Relaxed surfaces of TmNiGe3 (Cmmm)

Miller indices refer to the conventional cell with roughly a = 4.0 Å, b = 21.4 Å, c = 4.0 Å. A slab's termination, or an adsorbate's site, needn't be the most stable one. Unless it was free, the lattice is the bulk crystal's, which may come from another functional.

A (131) slab (18 Ge, 6 Ni and 6 Tm atoms), relaxed in RPBE:
30
Lattice="5.8254 0 0 -1.3972 11.727 0 0 0 21.6448" pbc="T T F"
Ni -0.041 3.393 7.946
Ge 1.725 7.233 7.858
Ge -0.149 11.044 7.947
Ge 3.108 11.039 7.907
Ge -0.166 5.643 8.077
Ge 1.593 1.796 8.215
Ge 4.149 1.805 8.212
Tm 2.813 4.517 8.287
Tm 4.457 8.365 8.36
Ni 1.49 9.44 8.43
Ni 2.88 2.242 10.351
Ge 4.497 6.221 10.423
Ge 0.183 9.968 10.521
Ge 2.844 9.98 10.49
Tm -0.06 3.386 10.65
Tm 1.536 7.256 10.995
Ge 1.293 0.674 11.124
Ge 4.457 0.662 11.155
Ge 2.804 4.421 11.222
Ni 4.422 8.4 11.293
Ni -0.014 1.202 13.215
Tm 2.844 2.277 13.285
Tm 4.489 6.125 13.358
Ge -0.116 8.846 13.43
Ge 3.152 8.837 13.433
Ge 1.642 4.999 13.568
Ni 1.517 7.249 13.699
Ge 0.228 11.325 13.697
Ge 2.796 11.33 13.738
Ge -0.248 3.409 13.787

A (131) slab with H added as an adsorbate (18 Ge, 1 H, 6 Ni and 6 Tm atoms), relaxed in RPBE with the first 16 atoms held:
31
Lattice="5.8254 0 0 -1.3972 11.727 0 0 0 21.6448" pbc="T T F"
Ge 1.725 7.233 6.608
Ni -0.041 3.393 6.696
Ge -0.149 11.044 6.697
Ge 3.108 11.039 6.657
Ge -0.166 5.643 6.827
Ge 1.593 1.796 6.965
Ge 4.149 1.805 6.962
Tm 2.813 4.517 7.037
Tm 4.457 8.365 7.11
Ni 1.49 9.44 7.18
Ni 2.88 2.242 9.101
Ge 4.497 6.221 9.173
Ge 2.844 9.98 9.24
Ge 0.183 9.968 9.271
Tm -0.06 3.386 9.4
Tm 1.536 7.256 9.745
Ge 1.32 0.662 9.937
Ge 4.479 0.672 9.873
Ge 2.814 4.438 9.95
Ni 4.413 8.392 10.058
Ni -0.043 1.242 11.966
Tm 2.868 2.311 12.026
Ge -0.122 8.996 12.053
Tm 4.485 6.138 12.15
Ge 3.072 8.807 12.174
Ge 1.694 5.031 12.301
Ge 2.769 11.321 12.427
Ge -0.217 3.452 12.547
Ni 1.331 7.288 12.613
Ge 0.198 11.425 12.605
H 0.161 6.921 13.57

A (131) slab with H added as an adsorbate (18 Ge, 1 H, 6 Ni and 6 Tm atoms), relaxed in RPBE with the first 16 atoms held:
31
Lattice="5.8254 0 0 -1.3972 11.727 0 0 0 21.6448" pbc="T T F"
Ge 1.725 7.233 6.608
Ni -0.041 3.393 6.696
Ge -0.149 11.044 6.697
Ge 3.108 11.039 6.657
Ge -0.166 5.643 6.827
Ge 1.593 1.796 6.965
Ge 4.149 1.805 6.962
Tm 2.813 4.517 7.037
Tm 4.457 8.365 7.11
Ni 1.49 9.44 7.18
Ni 2.88 2.242 9.101
Ge 4.497 6.221 9.173
Ge 2.844 9.98 9.24
Ge 0.183 9.968 9.271
Tm -0.06 3.386 9.4
Tm 1.536 7.256 9.745
Ge 1.243 0.693 9.8
Ge 4.461 0.656 9.969
Ge 2.796 4.434 9.964
Ni 4.417 8.398 10.035
Tm 2.825 2.251 11.997
Ni 0.047 1.215 12.133
Tm 4.457 6.154 12.103
Ge -0.141 8.801 12.186
Ge 3.121 8.867 12.153
Ge 0.291 11.247 12.248
Ge 1.64 4.985 12.345
Ni 1.524 7.238 12.443
Ge -0.345 3.475 12.512
Ge 2.83 11.342 12.645
H 0.829 1.972 13.231
